Relaxed crystal structures

TaS2 (R3m), relaxed in vdW-DF-cx:
{"group": "R3m", "cell": {"a": 3.3, "c": 18.131}, "sites": [["Ta", "3a", 0, 0, 0], ["S", "3a", 0, 0, 0.247], ["S", "3a", 0, 0, 0.4199]]}

WRu3 (P63/mmc), relaxed in vdW-DF-cx:
{"group": "P6_3/mmc", "cell": {"a": 5.454, "c": 4.331}, "sites": [["W", "2c", "1/3", "2/3", 0.25], ["Ru", "6h", 0.8336, 0.6672, 0.25]]}

Rh7Ir2 (P-31m), relaxed in vdW-DF-cx:
{"group": "P-31m", "cell": {"a": 4.652, "c": 6.582}, "sites": [["Rh", "1a", 0, 0, 0], ["Rh", "6k", 0.335, 0, 0.3329], ["Ir", "2c", "1/3", "2/3", 0]]}

Zr2Zn (I4/mmm), relaxed in vdW-DF-cx:
{"group": "I4/mmm", "cell": {"a": 3.262, "c": 11.149}, "sites": [["Zr", "4e", 0, 0, 0.3439], ["Zn", "2a", 0, 0, 0]]}

SrPd5 (P6/mmm), relaxed in vdW-DF-cx:
{"group": "P6/mmm", "cell": {"a": 5.364, "c": 4.38}, "sites": [["Sr", "1a", 0, 0, 0], ["Pd", "2c", "1/3", "2/3", 0], ["Pd", "3g", 0.5, 0, 0.5]]}

RhZn6 (Cmmm), relaxed in vdW-DF-cx:
{"group": "Cmmm", "cell": {"a": 6.521, "b": 7.987, "c": 3.943}, "sites": [["Rh", "2a", 0, 0, 0], ["Zn", "4e", 0.25, 0.25, 0], ["Zn", "4h", 0.3005, 0, 0.5], ["Zn", "4j", 0, 0.2145, 0.5]]}

Rh7Ir2 (P-3m1), relaxed in vdW-DF-cx:
{"group": "P-3m1", "cell": {"a": 2.687, "c": 19.743}, "sites": [["Rh", "1a", 0, 0, 0], ["Rh", "2d", "1/3", "2/3", 0.1112], ["Ir", "2d", "1/3", "2/3", 0.7777], ["Rh", "2c", 0, 0, 0.3336], ["Rh", "2d", "1/3", "2/3", 0.4447]]}

RhZn6 (C2/c), relaxed in vdW-DF-cx:
{"group": "C2/c", "cell": {"a": 9.022, "b": 4.733, "c": 9.135, "beta": 100.9}, "sites": [["Rh", "4e", 0, 0.0683, 0.25], ["Zn", "8f", 0.0655, 0.5717, 0.3881], ["Zn", "8f", 0.141, 0.089, 0.5331], ["Zn", "8f", 0.218, 0.6049, 0.678]]}
